Relaxed structures: I41/amd TiO2(101) on P42/mnm CoF2(100)

3 cells of TiO2(101) on 4 of CoF2(100), with [1-1-1] along [01-1]; the film is strained by +2.9% and −1.6% in the plane and −0.5% along its normal. The learned potential PET-MAD placed the film on the substrate, for up to three pairs of terminations. DFT then relaxed up to 6 Å on each side of the interface, with the rest of the substrate held and the rest of the film rigid, and the same atoms of each slab alone.

The interface (32 Co, 64 F, 72 O and 36 Ti atoms), relaxed in r2SCAN+rVV10:
204
Lattice="3.1789 4.6316 0 -9.5367 4.6316 0 0 0 53.76" pbc="T T F"
F -3.181 1.695 7.239
F -0.003 1.695 7.239
F -6.36 6.327 7.239
F -3.182 6.327 7.239
Co -1.591 2.273 8.194
Co -7.949 6.904 8.194
Co -4.77 6.904 8.194
Co -1.592 6.904 8.194
F -6.358 3.332 9.071
F -3.179 3.332 9.071
F 0 3.332 9.071
F -6.358 7.963 9.071
F -1.59 0.962 9.691
F -7.948 5.594 9.691
F -4.769 5.594 9.691
F -1.59 5.594 9.691
Co -0.001 0.003 10.571
Co -6.358 4.634 10.571
Co -3.179 4.634 10.571
Co -0.001 4.634 10.571
F -4.77 3.704 11.47
F -1.591 3.704 11.47
F 1.588 3.704 11.47
F -4.77 8.336 11.47
F 0 1.393 12.007
F -6.358 6.025 12.007
F -3.179 6.025 12.007
F 0 6.025 12.007
Co -4.768 2.316 12.912
Co -1.589 2.316 12.912
Co 1.589 2.316 12.912
Co -4.768 6.947 12.912
F -6.358 3.226 13.823
F -3.179 3.226 13.823
F 0 3.226 13.823
F -6.358 7.858 13.823
F -1.589 0.91 14.318
F -7.947 5.542 14.318
F -4.768 5.542 14.318
F -1.589 5.542 14.318
Co 0 0 15.228
Co -6.358 4.632 15.228
Co -3.179 4.632 15.228
Co 0 4.632 15.228
F -4.768 3.721 16.138
F -1.589 3.721 16.138
F 1.589 3.721 16.138
F -4.768 8.353 16.138
F 0 1.405 16.634
F -6.358 6.037 16.634
F -3.179 6.037 16.634
F 0 6.037 16.634
Co -4.768 2.316 17.544
Co -1.589 2.316 17.544
Co 1.589 2.316 17.544
Co -4.768 6.947 17.544
F -6.358 3.226 18.454
F -3.179 3.226 18.454
F 0 3.226 18.454
F -6.358 7.858 18.454
F -1.589 0.91 18.949
F -7.947 5.542 18.949
F -4.768 5.542 18.949
F -1.589 5.542 18.949
Co 0 0 19.86
Co -6.358 4.632 19.86
Co -3.179 4.632 19.86
Co 0 4.632 19.86
F -4.788 3.728 20.733
F -1.572 3.687 20.735
F 1.583 3.684 20.784
F -4.753 8.319 20.755
F 0.014 6.06 21.23
F 0.054 1.264 21.358
F -6.366 6.036 21.355
F -3.238 5.966 21.368
Co -4.784 2.337 22.089
Co -1.522 2.236 22.178
Co 1.575 2.316 22.317
Co -4.82 7.025 22.254
F -3.111 3.248 22.921
F -0.027 3.091 23.113
F -6.369 3.24 23.108
F -6.392 7.972 23.203
F -1.488 5.677 23.56
F -1.798 0.994 23.845
F -7.827 5.546 23.831
F -4.852 5.67 23.755
Co -3.155 4.786 24.148
Co -0.009 0.067 24.624
Co -6.256 4.51 24.735
Co -3.317 1.732 24.931
F -4.456 3.406 24.959
F -4.79 8.221 25.506
F -0.289 1.594 25.748
F -2.143 4.497 25.711
O -5.934 4.772 26.677
O 1.633 3.237 26.781
O -0.404 6.135 26.767
O -3.35 6.436 27.368
Ti 0.334 2.179 27.518
Ti -7.217 3.642 27.537
Ti -1.886 5.18 27.573
O -1.156 3.368 27.745
O -8.608 4.943 27.684
O -3.478 4.081 28.129
Ti -4.891 5.364 28.206
O -5.565 7.152 28.178
O -1.37 0.971 28.273
Ti -2.681 2.277 28.332
Ti 2.555 3.871 28.309
O -6.301 4.158 29.043
O 1.129 2.668 29.124
O -1.114 5.844 29.099
O -2.519 2.494 30.245
O -4.618 5.553 30.199
O -6.721 8.654 30.26
Ti 1.375 2.897 31.006
Ti -6.03 4.455 30.988
Ti -0.765 5.988 31.016
O -0.042 4.21 31.13
O -7.44 5.74 31.148
O -5.33 2.668 31.185
O -0.192 1.82 31.667
O -2.315 4.902 31.668
O -4.431 7.984 31.651
Ti -1.584 3.125 31.82
Ti -9.001 4.669 31.82
Ti -3.703 6.213 31.82
O -3.033 1.986 32.565
O 2.265 3.53 32.565
O -5.152 5.074 32.565
O -1.329 3.337 33.727
O -8.746 4.881 33.727
O -3.448 6.425 33.727
Ti -2.783 2.197 34.471
Ti 2.515 3.741 34.471
Ti -4.902 5.285 34.471
O -4.172 3.506 34.635
O 1.126 5.05 34.635
O -6.291 6.594 34.635
O 0.967 2.659 35.157
O -6.451 4.203 35.157
O -1.153 5.747 35.157
Ti -0.426 3.968 35.32
Ti -7.843 5.512 35.32
Ti -2.545 7.056 35.32
O -1.875 2.83 36.066
O -3.995 5.918 36.066
O -6.114 9.005 36.066
O -0.171 4.18 37.228
O -7.588 5.724 37.228
O -2.29 7.268 37.228
Ti -1.625 3.041 37.971
Ti -9.043 4.584 37.971
Ti -3.745 6.128 37.971
O -0.895 1.262 38.135
O -3.014 4.35 38.135
O -5.133 7.438 38.135
O -3.173 1.959 38.658
O 2.125 3.503 38.658
O -5.293 5.047 38.658
Ti -4.566 3.268 38.82
Ti 0.732 4.812 38.82
Ti -6.685 6.356 38.82
O -0.717 3.674 39.566
O -8.135 5.217 39.566
O -2.837 6.761 39.566
O -4.311 3.48 40.728
O 0.987 5.024 40.728
O -6.43 6.568 40.728
Ti -0.467 3.884 41.471
Ti -7.885 5.428 41.471
Ti -2.587 6.972 41.471
O 0.263 2.106 41.636
O -7.154 3.65 41.636
O -1.856 5.194 41.636
O -2.019 2.8 42.114
O -4.138 5.887 42.114
O -6.258 8.975 42.114
Ti -1.316 1 42.264
Ti -3.435 4.088 42.264
Ti -5.554 7.176 42.264
O -4.828 3.01 43.076
O 0.47 4.554 43.076
O -6.947 6.098 43.076
O -0.934 1.285 44.159
O -3.053 4.373 44.159
O -5.173 7.461 44.159
O 1.487 2.989 45.144
Ti -4.527 3.237 45.114
O -5.93 4.533 45.144
Ti 0.771 4.781 45.114
O -0.632 6.077 45.144
Ti -6.646 6.324 45.114
Ti -0.15 1.842 45.657
Ti -2.27 4.93 45.657
Ti -4.389 8.018 45.657
O -0.768 3.696 45.88
O -8.185 5.24 45.88
O -2.887 6.784 45.88
O -1.431 0.864 46.516
O -3.55 3.952 46.516
O -5.669 7.04 46.516

The strained slab of I41/amd TiO2(101) alone (72 O and 36 Ti atoms), relaxed in r2SCAN+rVV10:
108
Lattice="3.1789 4.6316 0 -9.5367 4.6316 0 0 0 33.6" pbc="T T F"
O 1.515 3.063 6.929
O -5.902 4.607 6.929
O -0.604 6.151 6.929
O -1.273 3.311 7.569
O -8.69 4.855 7.569
O -3.392 6.399 7.569
Ti 0.24 2.083 7.772
Ti -7.177 3.627 7.772
Ti -1.879 5.171 7.772
O -1.403 0.935 8.298
Ti -2.802 2.238 8.338
Ti 2.496 3.782 8.338
O -3.523 4.023 8.298
Ti -4.922 5.326 8.338
O -5.642 7.111 8.298
O 1.006 2.636 9.281
O -6.411 4.18 9.281
O -1.113 5.724 9.281
O -2.512 2.456 10.366
O -4.631 5.543 10.365
O -6.75 8.631 10.365
Ti 1.395 2.922 11.177
Ti -6.023 4.466 11.177
Ti -0.725 6.01 11.177
O -5.323 2.666 11.323
O -0.025 4.21 11.323
O -7.442 5.754 11.323
O -0.196 1.81 11.823
O -2.315 4.898 11.823
O -4.434 7.986 11.823
Ti -1.574 3.128 11.97
Ti -8.992 4.672 11.97
Ti -3.693 6.216 11.97
O -3.024 1.99 12.716
O 2.274 3.534 12.716
O -5.143 5.078 12.716
O -1.319 3.34 13.878
O -8.737 4.884 13.878
O -3.438 6.428 13.878
Ti -2.774 2.2 14.621
Ti 2.524 3.744 14.621
Ti -4.893 5.288 14.621
O -4.162 3.51 14.786
O 1.136 5.054 14.786
O -6.282 6.598 14.786
O 0.976 2.663 15.308
O -6.441 4.207 15.308
O -1.143 5.751 15.308
Ti -0.416 3.972 15.471
Ti -7.833 5.516 15.471
Ti -2.535 7.06 15.471
O -1.866 2.833 16.216
O -3.985 5.921 16.216
O -6.104 9.009 16.216
O -0.161 4.184 17.379
O -7.579 5.728 17.379
O -2.28 7.272 17.379
Ti -1.616 3.044 18.122
Ti -9.033 4.588 18.122
Ti -3.735 6.132 18.122
O -0.885 1.266 18.286
O -3.004 4.354 18.286
O -5.124 7.441 18.286
O -3.164 1.963 18.808
O 2.134 3.507 18.808
O -5.283 5.051 18.808
Ti -4.556 3.272 18.971
Ti 0.742 4.816 18.971
Ti -6.676 6.359 18.971
O -0.708 3.677 19.717
O -8.125 5.221 19.717
O -2.827 6.765 19.717
O -4.301 3.484 20.879
O 0.997 5.027 20.879
O -6.421 6.571 20.879
Ti -0.458 3.888 21.622
Ti -7.875 5.432 21.622
Ti -2.577 6.976 21.622
O 0.273 2.11 21.787
O -7.145 3.653 21.787
O -1.846 5.197 21.787
O -2.009 2.803 22.265
O -4.129 5.891 22.265
O -6.248 8.979 22.265
Ti -1.306 1.004 22.415
Ti -3.425 4.091 22.415
Ti -5.545 7.179 22.415
O -4.819 3.014 23.227
O 0.479 4.558 23.227
O -6.938 6.102 23.227
O -0.925 1.289 24.31
O -3.044 4.377 24.31
O -5.163 7.464 24.31
O 1.497 2.993 25.294
Ti -4.518 3.24 25.265
O -5.921 4.537 25.294
Ti 0.78 4.784 25.265
O -0.623 6.081 25.294
Ti -6.637 6.328 25.265
Ti -0.141 1.846 25.808
Ti -2.26 4.934 25.808
Ti -4.379 8.021 25.808
O -0.758 3.7 26.031
O -8.176 5.244 26.031
O -2.877 6.788 26.031
O -1.421 0.868 26.666
O -3.54 3.956 26.666
O -5.659 7.043 26.666
